Relaxed structures: amorphous SiO2/HfO2 with an oxide layer of 75% Nd and 25% Hg

Each slab has the added oxide between SiO2 below and HfO2 above. Learned potentials melted, quenched and relaxed it. DFT then relaxed only its middle, for up to 12 steps.

A slab (Hf24Hg2Nd6O107Si24), relaxed in r2SCAN:
163
Lattice="10.5 0 0 0 10.5 0 0 0 29" pbc="T T F"
O 9.456 5.36 5.095
O 6.75 5.894 5.116
O 4.896 7.964 5.09
O 4.37 0.25 5.391
O 0.571 7.324 5.391
O 1.628 4.806 5.477
O 4.18 5.397 5.549
O 2.514 9.02 5.492
Si 5.356 6.507 5.71
O 3.513 2.834 5.836
Si 0.357 5.767 5.83
Si 4.083 9.208 5.815
O 0.042 10.028 5.845
O 6.089 2.103 5.857
Si 8.049 5.33 5.921
Si 3.06 4.377 6.149
Si 1.043 8.726 6.051
Si 4.574 1.642 6.209
O 7.927 3.803 6.43
O 8.487 1.21 6.627
Si 7.349 2.369 6.838
Si 9.803 0.37 7.049
O 8.207 6.273 7.242
O 5.62 6.753 7.292
O 4.476 9.098 7.396
O 0.142 5.611 7.451
O 1.114 8.47 7.644
O 4.504 1.344 7.814
O 0.369 1.413 7.753
O 2.906 4.525 7.773
Si 4.758 7.742 8.23
O 9.441 9.755 8.178
O 6.78 2.412 8.374
Si 9.351 6.058 8.356
O 3.315 7.041 8.396
Si 0.017 8.71 8.801
Si 5.584 1.466 9.025
Si 3.299 5.509 8.977
Si 0.006 2.156 9.175
O 8.96 2.582 9.158
O 9.767 7.362 9.235
O 5.778 8.126 9.388
O 0.822 3.499 9.507
O 6.318 0.154 9.603
O 4.744 5.085 9.581
O 8.924 5.102 9.559
O 4.65 2.038 10.246
Si 8.44 3.707 10.247
O 2.276 5.441 10.209
O 0.814 9.118 10.171
O 0.273 1.127 10.396
Si 6.513 9.221 10.378
O 6.874 4.012 10.626
Si 1.431 4.195 10.851
Si 5.613 4.968 10.942
O 7.979 8.863 10.901
Si 1.117 10.461 11.056
O 2.693 0.386 11.194
Si 3.512 1.816 11.373
O 2.434 3.021 11.414
O 5.978 6.45 11.45
O 9.16 3.256 11.579
O 5.451 9.128 11.642
O 0.743 4.903 12.109
Nd 9.689 7.664 12.108
O 4.741 4.318 12.178
Si 5.396 7.667 12.367
O 0.627 9.976 12.529
O 3.868 7.369 12.744
O 4.186 1.826 12.853
O 8.23 6.063 12.944
Si 4.972 3.185 13.389
Nd 2.551 5.578 13.537
O 1.044 7.415 13.501
Nd 8.488 3.829 13.591
O 6.479 2.906 13.7
O 6.33 7.824 13.681
Nd 2.694 9.058 13.902
Hg 10.443 0.79 14.006
Si 7.647 7.01 14.172
O 8.954 7.996 14.347
O 4.123 3.874 14.612
O 9.661 2.329 15.01
O 2.874 7.279 15.33
O 7.129 6.086 15.392
O 1.461 5.035 15.475
O 1.781 2.091 15.561
O 9.483 4.888 15.564
O 1.212 9.837 15.568
Nd 0.303 7.199 15.721
O 3.806 9.668 16.023
Hf 0.448 3.514 16.195
Hf 2.493 0.603 16.598
Hf 4.382 3.928 16.647
O 6.305 3.867 16.647
Hf 7.969 5.037 16.89
Hf 3.624 7.891 17.049
O 4.102 1.991 17.265
O 4.107 5.818 17.343
O 8.934 6.842 17.487
O 9.237 3.355 17.716
O 1.806 3.559 17.826
O 1.676 7.745 17.778
O 5.484 7.78 17.987
O 1.503 0.59 18.367
O 5.856 0.266 18.46
Nd 8.499 0.636 18.581
O 9.987 9.361 18.622
O 4.819 3.976 18.881
O 7.477 4.996 18.932
O 3.437 9.261 18.951
Hf 5.134 2.026 19.051
Hg 1.781 5.626 19.087
Hf 5.326 5.876 19.152
Hf 8.777 7.755 19.213
Hf 1.401 9.044 19.279
Hf 1.494 2.421 19.388
O 7.569 9.349 19.448
Hf 5.53 9.09 19.463
Hf 8.828 3.736 19.705
O 7.178 2.208 19.821
O 0.258 4.17 19.836
O 10.144 1.751 19.898
O 3.651 6.719 19.909
O 3.382 1.822 19.963
O 6.808 7.133 19.99
O 0.115 7.322 19.964
O 1.735 0.256 21.53
O 5.245 0.256 21.531
O 8.736 0.254 21.534
O 1.735 5.506 21.53
O 5.242 5.507 21.532
O 8.736 5.503 21.534
O 1.735 2.779 21.723
O 5.237 2.781 21.725
O 8.734 2.779 21.731
O 1.737 8.031 21.722
O 5.239 8.031 21.726
O 8.738 8.03 21.728
Hf 3.487 1.667 22.014
Hf 6.986 1.663 22.019
Hf 10.485 1.664 22.017
Hf 3.488 6.917 22.014
Hf 6.988 6.914 22.018
Hf 10.486 6.915 22.016
Hf 8.736 4.25 23.117
Hf 1.736 4.251 23.112
Hf 5.237 4.25 23.114
Hf 1.739 9.501 23.113
Hf 5.24 9.501 23.115
Hf 8.739 9.499 23.117
O 3.488 0.293 23.483
O 6.987 0.29 23.493
O 10.487 0.292 23.489
O 3.485 3.103 23.538
O 6.984 3.1 23.544
O 10.487 3.102 23.541
O 3.486 5.543 23.484
O 6.986 5.541 23.491
O 10.485 5.543 23.488
O 6.988 8.349 23.544
O 3.488 8.353 23.539
O 10.49 8.352 23.54

A slab (Hf24Hg2Nd6O107Si24), relaxed in r2SCAN:
163
Lattice="10.5 0 0 0 10.5 0 0 0 29" pbc="T T F"
O 3.771 7.743 5.084
O 9.585 5.311 5.187
O 9.465 2.635 5.31
O 9.933 0.17 5.362
O 1.26 6.575 5.361
O 5.697 9.625 5.364
O 1.648 9.165 5.462
O 7.476 1.032 5.725
O 9.752 8.157 5.74
Si 2.315 7.725 5.78
Si 10.224 6.617 5.925
O 6.062 6.858 5.855
Si 5.131 8.196 5.871
Si 9.016 1.282 6.078
O 4.958 1.707 6.061
Si 9.757 3.975 6.115
Si 0.182 9.459 6.078
Si 6.038 0.501 6.187
O 5.662 4.224 6.429
O 0.708 3.971 6.833
Si 4.71 3.021 6.999
O 3.136 3.356 7.027
Si 5.891 5.716 7.029
O 8.655 4.036 7.304
O 2.402 7.455 7.39
O 4.741 8.423 7.442
O 9.818 6.382 7.497
O 6.136 0.165 7.747
O 9.345 1.273 7.699
O 0.458 9.829 7.654
Si 1.774 3.389 7.898
O 4.539 5.926 7.921
O 7.151 5.95 8.018
Si 8.667 5.42 8.138
Si 3.788 7.325 8.197
O 1.317 1.88 8.329
Si 0.189 0.711 8.487
O 5.104 2.772 8.543
O 8.035 8.888 8.584
Si 6.879 9.924 8.996
O 1.83 4.266 9.242
O 9.057 5.226 9.696
O 3.533 7.758 9.724
O 5.771 9.159 9.916
O 10.166 0.589 10.007
O 7.456 0.461 10.127
O 8.332 2.732 10.106
Hg 9.28 8.35 10.099
Nd 5.803 3.281 10.62
Si 4.421 8.792 10.614
Si 8.777 1.222 10.685
Si 1.61 3.683 10.733
O 2.352 2.251 10.842
Si 9.014 4.056 10.824
O 3.432 10.087 10.863
O 0.032 3.482 11.111
O 5.228 5.365 11.28
O 0.125 8.087 11.504
Si 3.172 1.081 11.66
O 2.114 4.844 11.727
O 4.597 1.782 11.997
O 8.051 4.352 12.044
O 4.566 7.972 12.039
O 9.006 1.268 12.246
Si 5.566 6.553 12.306
O 7.08 7.038 12.445
Nd 1.906 8.664 12.47
O 2.249 0.54 12.864
Si 1.442 5.014 13.216
O 10.342 5.071 13.338
O 2.013 6.468 13.719
Nd 10.066 2.51 13.849
O 5.141 6.123 13.851
O 1.758 3.609 13.978
Nd 8.273 5.81 13.97
Hg 3.575 2.445 14.247
O 8.312 3.545 14.82
O 1.845 8.968 14.819
O 5.257 3.673 14.993
O 6.677 1.004 15.11
Si 5.084 5.294 15.249
O 9.966 7.737 15.302
Nd 5.642 9.59 15.312
O 3.285 0.537 15.447
O 0.47 0.857 15.416
O 7.462 8.295 15.437
Hf 1.345 7.007 15.562
Si 1.769 10.392 15.608
Hf 7.014 2.618 16.026
O 3.713 5.855 15.969
O 6.493 5.534 16.066
O 0.481 5.461 16.293
Si 8.823 8.379 16.263
O 9.148 9.743 17.073
O 1.653 10.078 17.247
O 8.709 2.114 17.416
O 5.238 9.94 17.407
O 5.578 2.449 17.501
O 1.814 7.483 17.519
O 8.695 7.385 17.626
Hf 10.373 0.871 17.716
Nd 3.655 1.023 17.741
O 1.492 2.163 17.661
O 8.665 4.877 17.791
O 5.319 7.412 17.771
Hf 3.564 6.251 18.001
Hf 6.894 5.975 18.129
Hf 10.454 5.846 18.175
O 4.975 4.965 18.409
O 2.045 5.006 18.483
Hf 8.666 3.295 19.201
Hf 1.763 8.783 19.204
Hf 5.361 8.874 19.171
Hf 1.573 3.273 19.296
Hf 5.488 3.262 19.333
Hf 8.735 8.782 19.284
O 7.119 9.812 19.332
O 0.011 9.902 19.256
O 3.456 9.881 19.371
O 10.364 1.959 19.624
O 3.518 2.446 19.648
O 10.379 4.44 19.565
O 7.055 4.561 19.577
O 0.042 7.33 19.653
O 3.404 7.346 19.709
O 7.081 7.302 19.705
O 7.06 2.069 19.788
O 1.742 3.237 21.375
O 5.248 3.236 21.369
O 8.747 3.237 21.372
O 1.748 8.487 21.385
O 5.249 8.488 21.385
O 8.751 8.491 21.386
O 1.747 0.71 21.572
O 5.247 0.708 21.572
O 8.747 0.709 21.579
O 1.749 5.962 21.573
O 5.248 5.962 21.568
O 8.748 5.964 21.573
Hf 3.497 1.826 21.855
Hf 6.997 1.824 21.857
Hf 10.496 1.827 21.861
Hf 3.499 7.079 21.866
Hf 6.998 7.079 21.865
Hf 10.499 7.08 21.867
Hf 1.747 4.49 22.959
Hf 5.247 4.489 22.953
Hf 8.746 4.489 22.957
Hf 1.747 9.744 22.968
Hf 5.247 9.743 22.968
Hf 8.747 9.741 22.972
O 3.498 3.197 23.324
O 6.996 3.195 23.326
O 10.494 3.197 23.332
O 0 8.449 23.342
O 3.497 8.449 23.339
O 6.999 8.447 23.341
O 3.497 0.393 23.39
O 6.994 0.39 23.393
O 10.498 0.392 23.393
O 3.499 5.637 23.387
O 6.995 5.636 23.386
O 10.497 5.637 23.387

A slab (Hf24Hg2Nd6O107Si24), relaxed in r2SCAN:
163
Lattice="10.5 0 0 0 10.5 0 0 0 29" pbc="T T F"
O 0.125 0.099 5.043
O 0.422 7.996 5.1
O 2.744 9.601 5.249
O 8.546 9.056 5.346
O 8.246 1.367 5.467
Si 1.164 9.407 5.508
O 8.871 6.288 5.61
Si 9.131 0.048 5.749
O 7.656 3.997 5.651
Si 9.46 7.758 5.83
O 4.395 0.877 6.199
O 6.388 6.367 6.186
O 4.925 8.612 6.264
Si 7.702 5.45 6.386
Si 3.871 9.848 6.434
Si 7.792 2.586 6.457
O 3.899 6.18 6.907
Si 5.206 7.167 6.947
O 3.931 3.467 7.011
O 6.352 2.299 7.11
O 1.158 9.436 7.12
Si 4.771 2.083 7.242
O 9.299 10.493 7.379
O 9.624 7.905 7.465
O 8.867 2.793 7.668
Si 3.706 4.853 7.842
Si 10.282 9.322 7.926
O 7.91 5.144 7.991
O 3.472 9.816 8.022
O 2.251 5.004 8.541
O 5.641 7.363 8.512
O 4.45 1.598 8.755
Si 8.786 3.986 8.779
O 10.252 4.567 9.108
O 4.898 4.909 9.098
Si 3.757 0.198 9.32
O 0.93 7.043 9.34
Si 1.059 5.443 9.546
O 10.316 9.379 9.517
Si 5.497 6.399 9.82
O 7.945 3.383 10.01
O 2.36 0.29 10.159
O 4.893 10.114 10.323
Si 0.198 8.052 10.376
O 6.979 6.097 10.51
Hg 5.489 3.427 10.85
O 4.463 6.763 10.946
O 9.404 7.258 10.888
O 1.333 5.29 11.13
Si 7.949 6.993 11.522
O 1.218 8.634 11.486
Si 8.402 3.254 11.599
Si 1.858 10.116 11.598
O 7.154 8.404 11.666
O 4.614 1.732 11.76
O 9.281 1.91 11.77
O 9.425 4.47 11.818
Si 4.646 0.083 11.873
O 0.909 0.554 12.438
O 1.094 3.125 12.408
O 6.973 3.339 12.406
Si 0.473 4.661 12.379
O 3.251 9.941 12.39
Si 0.082 1.893 12.775
O 5.661 10.011 12.919
O 8.163 6.428 13.02
Si 7.096 9.222 13.083
Nd 4.31 6.986 13.244
O 8.324 10.093 13.414
Hg 3.648 2.993 13.588
O 2.959 5.145 13.701
O 0.315 5.369 13.777
O 5.962 5.61 14.127
O 6.59 8.069 14.211
O 10.097 2.122 14.278
Si 7.264 6.542 14.385
O 3.587 8.394 14.744
O 0.21 8.932 15.035
O 4.671 1.768 15.061
Nd 6.254 3.562 15.343
Nd 9.329 0.18 15.402
Si 2.706 4.927 15.382
O 1.7 3.673 15.621
Nd 9.974 4.244 15.624
O 8.032 6.048 15.699
O 4.153 4.374 15.802
Hf 1.827 8.389 15.829
Nd 4.938 10.185 15.871
O 8.213 2.767 16.153
O 2.202 6.253 16.176
O 7.319 9.966 16.168
O 2.488 10.131 16.454
Nd 2.991 2.725 17.514
O 6.647 4.404 17.721
O 9.298 0.786 17.831
O 6.473 7.959 17.808
O 1.276 8.112 17.848
O 4.219 0.701 17.938
O 9.242 4.701 17.862
O 9.01 8.01 17.954
O 6.771 1.144 18.093
O 3.952 4.785 18.111
Hf 7.732 6.318 18.064
O 3.757 8.063 18.073
Hf 7.694 9.693 18.134
Hf 7.932 2.756 18.22
O 1.444 4.366 18.348
Hf 2.586 6.243 18.422
O 1.555 1.282 18.549
Hf 2.572 9.875 18.493
Hf 10.391 0.857 19.52
Hf 5.318 4.495 19.526
Hf 10.415 4.708 19.526
Hf 5.208 8.002 19.488
Hf 10.372 8.046 19.467
Hf 5.371 1.098 19.581
O 6.408 6.244 19.612
O 6.345 9.719 19.673
O 9.424 2.78 19.805
O 6.579 2.891 19.823
O 1.087 6.407 19.783
O 1.056 9.678 19.843
O 3.994 2.737 19.872
O 9.046 6.287 19.89
O 9.041 9.758 19.949
O 3.854 6.339 20.038
O 3.879 9.794 20.052
O 5.022 1.03 21.64
O 5.022 4.537 21.645
O 5.021 8.03 21.642
O 10.274 1.032 21.652
O 10.273 4.534 21.653
O 10.274 8.028 21.652
O 2.495 1.03 21.838
O 7.746 1.031 21.842
O 2.492 4.534 21.832
O 7.747 4.532 21.842
O 2.491 8.028 21.838
O 7.746 8.032 21.845
Hf 3.611 2.783 22.12
Hf 8.864 2.781 22.133
Hf 3.612 6.282 22.125
Hf 8.864 6.283 22.136
Hf 3.61 9.779 22.122
Hf 8.862 9.782 22.134
Hf 1.029 1.03 23.233
Hf 6.272 1.03 23.227
Hf 1.03 4.531 23.234
Hf 6.276 4.532 23.23
Hf 1.027 8.029 23.236
Hf 6.271 8.031 23.23
O 2.176 2.784 23.649
O 4.979 2.782 23.594
O 10.233 2.781 23.607
O 4.978 6.29 23.603
O 10.231 6.287 23.613
O 4.979 9.783 23.595
O 10.235 9.783 23.605
O 7.42 2.781 23.654
O 2.176 6.276 23.656
O 7.419 6.28 23.658
O 2.177 9.778 23.655
O 7.42 9.782 23.658

A slab (Hf24Hg2Nd6O107Si24), relaxed in r2SCAN:
163
Lattice="10.5 0 0 0 10.5 0 0 0 29" pbc="T T F"
O 7.008 1.477 5.106
O 7.602 4.289 5.139
O 7.91 9.407 5.191
O 3.692 1.853 5.306
O 3.615 4.779 5.407
O 8.846 6.849 5.364
O 2.352 7.379 5.482
O 5.194 10.15 5.51
O 0.074 8.82 5.714
O 2.514 9.981 5.808
Si 6.789 10.482 5.75
Si 7.038 2.917 5.876
Si 9.007 8.393 5.917
Si 7.943 5.652 6.011
Si 3.836 0.393 6.06
Si 3.943 3.288 6.061
Si 2.973 6.073 6.229
Si 1.629 8.667 6.202
O 6.534 6.389 6.324
O 5.534 3.272 6.416
O 8.116 2.613 7.042
O 1.665 5.462 6.98
O 4.109 6.675 7.235
O 2.869 3.189 7.29
O 8.678 5.124 7.375
O 6.96 10.434 7.371
O 8.649 8.45 7.515
O 0.127 3.354 7.594
O 3.984 0.674 7.665
Si 5.672 6.67 7.655
Si 1.584 4.051 7.758
O 1.655 8.47 7.829
Si 9.042 3.619 7.89
Si 7.398 9.168 8.291
O 6.181 8.06 8.351
O 5.913 5.393 8.623
Si 3.554 0.385 9.215
O 1.738 4.463 9.316
Si 1.783 8.574 9.429
O 2.276 1.311 9.538
O 8.751 3.432 9.464
O 3.243 9.3 9.599
O 7.834 9.741 9.7
O 3.893 6.089 9.902
O 4.793 0.718 10.238
Si 2.435 5.573 10.234
Si 5.422 5.612 10.187
O 1.633 7.032 10.173
O 0.69 9.313 10.314
O 5.314 4.179 10.926
O 9.045 1.271 10.982
Si 8.778 2.885 10.972
O 6.168 6.72 11.037
Si 8.167 10.403 11.127
Hg 1.544 1.265 11.391
O 2.464 4.84 11.667
Si 5.194 0.664 11.802
O 7.434 3.067 11.795
O 9.898 3.774 11.784
O 6.721 0.094 11.879
Nd 0.093 7.904 12.032
O 8.824 9.261 12.02
Si 5.941 3.52 12.259
O 5.111 2.119 12.507
O 8.77 6.185 12.577
Nd 7.098 7.803 12.787
O 4.274 10.274 12.822
Hg 3.517 8.36 12.888
Si 9.676 4.927 12.953
O 0.626 5.71 13.126
Si 2.205 5.208 13.208
O 0.914 1.293 13.265
O 6.016 4.327 13.617
O 3.228 6.362 13.648
O 1.336 8.521 13.745
O 2.205 3.931 14.193
O 9.411 4.043 14.305
Hf 0.599 2.757 14.482
O 6.096 7.361 14.736
O 8.182 8.788 14.773
Si 1.58 8.52 15.374
O 3.138 9.094 15.479
Nd 7.087 3.909 15.613
Nd 4.27 0.611 15.699
Nd 4.135 6.954 15.842
Si 7.003 8.382 15.761
O 1.717 6.991 16.033
O 0.712 2.171 16.218
O 0.573 9.374 16.233
O 5.781 9.475 16.161
O 5.819 2.2 16.281
O 5.681 5.4 16.456
O 7.227 7.827 17.306
Nd 0.651 5.709 17.781
O 4.527 0.46 18.021
O 1.968 3.829 18.007
O 7.145 3.912 18.046
O 9.769 3.865 17.986
O 1.882 0.604 18.09
O 4.674 7.438 18.122
O 7.057 0.502 18.221
O 9.771 0.611 18.171
O 10.035 7.682 18.159
Hf 0.505 9.524 18.214
Hf 0.688 2.279 18.345
O 4.634 3.912 18.37
Hf 5.856 5.553 18.43
Hf 5.971 9.297 18.351
Hf 5.941 2.217 18.46
O 2.252 5.94 19.429
O 2.168 9.001 19.381
O 7.487 5.92 19.541
Hf 3.232 0.511 19.635
Hf 8.614 4.005 19.614
Hf 8.492 0.52 19.701
Hf 3.146 4.01 19.653
Hf 3.425 7.506 19.747
Hf 8.774 7.507 19.68
O 7.433 9.066 19.738
O 7.403 2.299 19.925
O 2.123 2.248 19.954
O 4.669 2.056 20.101
O 9.93 2.298 20.11
O 9.934 5.706 20.104
O 4.698 9.287 20.081
O 9.95 9.343 20.14
O 4.699 5.761 20.166
O 3.53 0.504 21.789
O 8.779 0.486 21.788
O 3.53 3.998 21.782
O 8.78 3.987 21.783
O 3.529 7.506 21.785
O 8.779 7.49 21.786
O 0.809 0.497 21.984
O 6.059 0.495 21.981
O 0.809 3.994 21.984
O 6.059 3.995 21.978
O 0.807 7.499 21.985
O 6.059 7.498 21.98
Hf 4.944 2.245 22.267
Hf 10.195 2.244 22.27
Hf 4.947 5.746 22.264
Hf 10.197 5.744 22.269
Hf 4.942 9.247 22.271
Hf 10.193 9.246 22.273
Hf 2.279 0.499 23.375
Hf 7.528 0.49 23.372
Hf 2.284 3.997 23.37
Hf 7.532 3.989 23.368
Hf 2.281 7.5 23.372
Hf 7.53 7.49 23.371
O 8.824 2.238 23.741
O 3.577 2.253 23.744
O 3.58 5.75 23.736
O 8.829 5.734 23.741
O 8.824 9.235 23.747
O 3.575 9.251 23.746
O 1.134 2.249 23.8
O 6.383 2.243 23.795
O 1.139 5.749 23.795
O 6.386 5.743 23.792
O 6.382 9.243 23.799
O 1.132 9.252 23.801

A slab (Hf24Hg2Nd6O107Si24), relaxed in r2SCAN:
163
Lattice="10.5 0 0 0 10.5 0 0 0 29" pbc="T T F"
O 0.666 5.363 5.074
O 9.705 2.914 5.155
O 2.442 7.147 5.443
O 4.953 0.424 5.514
O 10.183 0.298 5.582
O 7.594 1.298 5.593
O 0.193 8.203 5.68
O 2.316 9.972 5.68
Si 9.18 1.547 5.932
Si 10.303 4.247 5.889
O 4.221 5.457 5.922
Si 0.956 6.766 5.897
O 5.508 2.968 6.049
O 4.506 8.368 6.142
Si 0.749 9.684 6.146
Si 6.073 1.426 6.196
O 6.653 5.391 6.187
Si 3.874 9.891 6.217
O 9.153 5.271 6.348
Si 3.725 6.947 6.379
Si 5.353 4.503 6.566
O 0.578 3.699 7.21
Si 7.882 5.614 7.192
O 9.308 1.839 7.531
O 0.909 6.389 7.496
O 6.154 0.969 7.762
O 7.91 7.113 7.843
O 0.769 9.697 7.779
O 3.804 10.355 7.781
O 3.369 6.848 7.975
O 5.13 4.514 8.187
Si 10.492 2.656 8.306
O 7.689 4.542 8.414
Si 4.909 0.551 8.731
O 1.204 1.643 8.684
Si 2.011 6.292 8.682
Si 0.925 0.119 9.08
Si 6.358 4.71 9.308
O 4.352 1.889 9.436
O 2.053 4.836 9.431
Si 7.794 7.305 9.467
O 9.674 2.867 9.721
O 10.04 0.224 9.931
O 6.607 6.224 9.939
O 1.4 7.199 9.9
O 7.497 8.822 9.855
O 5.447 10.192 9.988
O 9.278 7.072 10.052
O 2.075 10.097 10.064
O 6.347 3.481 10.357
Si 9.261 1.51 10.552
O 7.748 0.936 10.679
Si 4.949 2.706 10.701
O 4.005 3.983 10.836
Si 6.869 10.01 10.76
Si 2.429 4.226 10.903
Si 0.102 7.314 10.93
O 1.582 2.905 11.284
O 0.43 8.76 11.637
Si 1.762 9.727 11.616
O 4.956 1.831 12.04
O 9.801 1.81 12.098
O 0.002 6.242 12.1
O 2.388 5.163 12.214
Hg 2.951 7.066 12.18
O 3.1 9.037 12.192
O 6.846 9.662 12.321
O 1.441 0.536 12.485
Si 0.926 2.072 12.525
Hg 5.088 9.158 13.643
Si 4.9 1.655 13.678
Si 10.052 6.059 13.692
Nd 8.498 0.506 13.843
O 9.133 4.783 13.944
O 1.192 2.679 13.966
O 9.361 7.472 14.146
O 3.888 0.493 14.171
O 6.408 1.294 14.156
O 4.45 7.07 14.204
O 4.502 3.029 14.45
O 0.922 5.752 14.541
Nd 3.033 4.905 14.566
O 8.721 2.207 15.207
Nd 10.35 3.786 15.638
O 6.744 8.27 15.646
O 9.319 9.869 15.646
Nd 6.643 2.804 15.986
Hf 8.675 7.924 15.956
Hf 5.101 7.066 16.08
Nd 2.866 1.567 16.278
O 2.299 3.74 16.364
O 6.074 5.361 16.436
O 3.391 6.087 16.517
O 9.296 6.127 16.739
O 5.028 1.294 16.793
O 0.524 1.752 17.21
Hf 9.722 0.253 17.513
O 4.582 8.384 17.582
O 7.852 1.194 17.678
O 8.23 8.917 17.839
O 0.573 9.316 17.833
Nd 6.135 10.149 17.812
O 4.46 3.646 17.994
O 7.814 3.764 17.982
Hf 2.736 5.005 18.084
O 0.661 4.352 18.178
Hf 6.057 4.938 18.449
Hf 9.322 5.257 18.547
O 2.65 1.537 18.839
O 2.209 6.843 18.907
O 7.458 6.234 18.994
O 4.533 5.98 19.13
Hf 0.859 2.566 19.288
O 9.727 1.33 19.417
Hf 7.871 2.292 19.495
O 9.859 6.84 19.534
Hf 4.111 7.87 19.485
Hf 0.874 8.269 19.461
O 6.004 1.239 19.569
Hf 4.323 2.386 19.573
Hf 8.062 8.022 19.628
O 6.073 8.79 19.891
O 2.609 3.827 19.966
O 9.479 3.782 20.03
O 2.646 9.149 20.049
O 6.15 3.724 20.062
O 9.597 9.242 20.116
O 0.846 2.62 21.685
O 4.348 2.618 21.68
O 7.847 2.622 21.68
O 0.854 7.871 21.667
O 4.348 7.869 21.678
O 7.848 7.871 21.671
O 0.854 5.145 21.869
O 4.351 5.145 21.87
O 7.851 5.149 21.868
O 0.852 10.4 21.864
O 4.353 10.396 21.877
O 7.85 10.399 21.871
Hf 9.601 9.286 22.15
Hf 2.602 4.03 22.164
Hf 6.101 4.031 22.159
Hf 9.6 4.034 22.164
Hf 2.6 9.282 22.156
Hf 6.102 9.283 22.161
Hf 0.85 1.365 23.265
Hf 4.352 1.368 23.265
Hf 7.851 1.37 23.264
Hf 0.854 6.622 23.253
Hf 4.353 6.616 23.26
Hf 7.852 6.621 23.256
O 2.601 2.662 23.64
O 6.099 2.662 23.634
O 9.594 2.666 23.642
O 2.596 7.914 23.631
O 6.104 7.911 23.633
O 9.602 7.917 23.62
O 2.597 0.22 23.684
O 6.104 0.22 23.692
O 9.603 0.222 23.681
O 2.603 5.472 23.685
O 6.102 5.47 23.684
O 9.603 5.476 23.683

A slab (Hf24Hg2Nd6O107Si24), relaxed in r2SCAN:
163
Lattice="10.5 0 0 0 10.5 0 0 0 30" pbc="T T F"
O 9.567 7.525 5.393
O 6.724 8.22 5.372
O 1.742 6.793 5.849
O 4.538 7.1 5.893
Si 8.147 7.855 6.161
Si 5.357 8.448 6.31
Si 0.199 6.823 6.371
O 7.968 3.675 6.542
O 10.166 5.298 6.621
Si 3.17 6.574 6.621
O 4.016 9.436 6.652
O 6.979 1.038 6.834
O 5.403 3.307 6.822
O 3.407 5.007 6.873
O 8.493 9.266 6.943
O 7.877 6.436 7.006
Si 6.842 2.643 7.169
Si 8.683 5.002 7.227
O 6.141 8.973 7.667
Si 7.304 10.127 7.655
Si 4.506 4.257 7.788
O 0.11 7.643 7.773
O 3.148 7.397 8.026
Si 3.329 9.028 8.1
O 1.824 9.548 8.35
O 5.345 5.358 8.702
O 6.963 2.756 8.779
O 3.683 3.305 8.799
O 8.854 4.557 8.8
Si 0.592 8.653 8.937
O 7.638 0.006 9.181
O 9.391 1.949 9.427
O 4.172 9.455 9.416
O 10.077 9.801 9.42
Si 8.33 3.207 9.57
Si 9.015 0.413 9.904
O 0.842 7.716 10.248
Si 5.38 5.736 10.292
Si 3.702 3.353 10.444
O 4.537 7.122 10.642
Si 5.008 8.714 10.62
O 6.643 8.569 10.682
O 10.483 5.024 10.783
O 6.892 6.011 10.805
O 2.354 4.146 10.859
O 3.951 1.87 11.011
O 4.84 4.392 10.998
O 7.942 3.387 11.123
Si 10.463 6.609 11.091
O 9.059 7.349 11.375
O 8.699 0.25 11.462
Si 7.4 7.383 11.529
O 2.178 0.093 11.772
Si 1.234 4.697 11.865
O 4.621 9.697 11.857
Si 3.672 0.618 12.038
O 1.07 6.399 12.343
Si 8.107 3.384 12.727
Nd 1.262 8.976 12.826
Si 8.834 0.462 13.071
O 1.208 3.816 13.145
O 7.009 7.531 13.077
O 9.084 2.111 13.165
O 8.94 4.663 13.28
O 4.088 0.978 13.529
O 6.708 3.247 13.539
O 10.077 10.089 13.567
O 7.581 0.121 14
Hg 8.326 6.38 14.425
Nd 5.484 10.248 14.716
Nd 10.417 3.464 14.909
O 2.062 9.463 14.919
Si 6.636 3.158 15.195
O 4.268 7.916 15.2
O 6.13 1.713 15.757
O 8.175 3.263 15.751
O 5.735 4.341 15.81
Si 2.872 8.39 15.845
O 0.017 1.498 16.014
O 1.808 7.204 16.217
Hg 9.015 8.193 16.211
O 2.976 1.705 16.291
Hf 1.597 0.404 16.533
O 0.661 4.773 16.597
Nd 5.423 6.434 16.617
Nd 8.351 1.079 16.726
O 3.383 5.341 16.924
O 7.087 9.382 16.857
Si 1.835 5.785 17.039
O 10.492 9.484 17.043
O 3.26 9.384 17.066
Nd 4.025 3.164 17.591
O 6.057 2.483 18.514
O 1.665 0.345 18.629
O 8.962 2.75 18.609
O 5.726 5.234 18.623
O 1.447 5.808 18.629
O 5.253 7.864 18.571
O 1.822 3.048 18.672
O 8.865 8.059 18.735
O 8.742 0.101 18.82
O 8.865 5.297 18.797
O 5.377 10.445 18.865
Hf 0.132 4.077 19.028
O 1.867 8.304 19.012
Hf 7.072 9.21 19.011
Hf 3.683 9.232 19.119
Hf 0.076 9.271 19.125
Hf 7.279 3.974 19.167
O 3.805 2.424 20.09
Hf 1.927 1.607 20.209
Hf 5.337 6.499 20.245
Hf 5.557 1.431 20.253
Hf 8.941 1.447 20.341
Hf 8.852 6.681 20.289
Hf 1.881 6.768 20.375
O 7.039 7.75 20.434
O 0.138 2.632 20.524
O 0.049 7.805 20.61
O 3.727 7.823 20.605
O 3.507 0.036 20.715
O 7.15 0.004 20.747
O 0.107 0.078 20.732
O 7.259 2.609 20.692
O 0.169 5.27 20.737
O 3.592 5.37 20.718
O 7.122 5.262 20.786
O 1.874 1.197 22.422
O 5.386 1.199 22.419
O 8.879 1.204 22.419
O 1.882 6.447 22.415
O 5.377 6.449 22.417
O 8.878 6.452 22.414
O 1.88 3.918 22.61
O 5.379 3.92 22.607
O 8.879 3.925 22.614
O 1.877 9.17 22.612
O 5.378 9.171 22.616
O 8.878 9.175 22.611
Hf 0.13 5.036 22.897
Hf 3.629 5.036 22.898
Hf 7.128 5.038 22.897
Hf 0.128 10.29 22.903
Hf 3.628 10.284 22.902
Hf 7.128 10.29 22.904
Hf 1.878 2.451 24.005
Hf 5.38 2.452 24.002
Hf 8.879 2.452 24.006
Hf 1.877 7.697 24
Hf 5.377 7.699 24.003
Hf 8.877 7.702 23.999
O 0.126 1.156 24.38
O 3.631 1.155 24.372
O 7.133 1.157 24.38
O 0.13 3.599 24.429
O 3.629 3.597 24.428
O 7.126 3.6 24.426
O 0.13 6.406 24.369
O 3.629 6.403 24.372
O 7.127 6.406 24.372
O 0.126 8.847 24.427
O 3.625 8.846 24.431
O 7.128 8.848 24.429
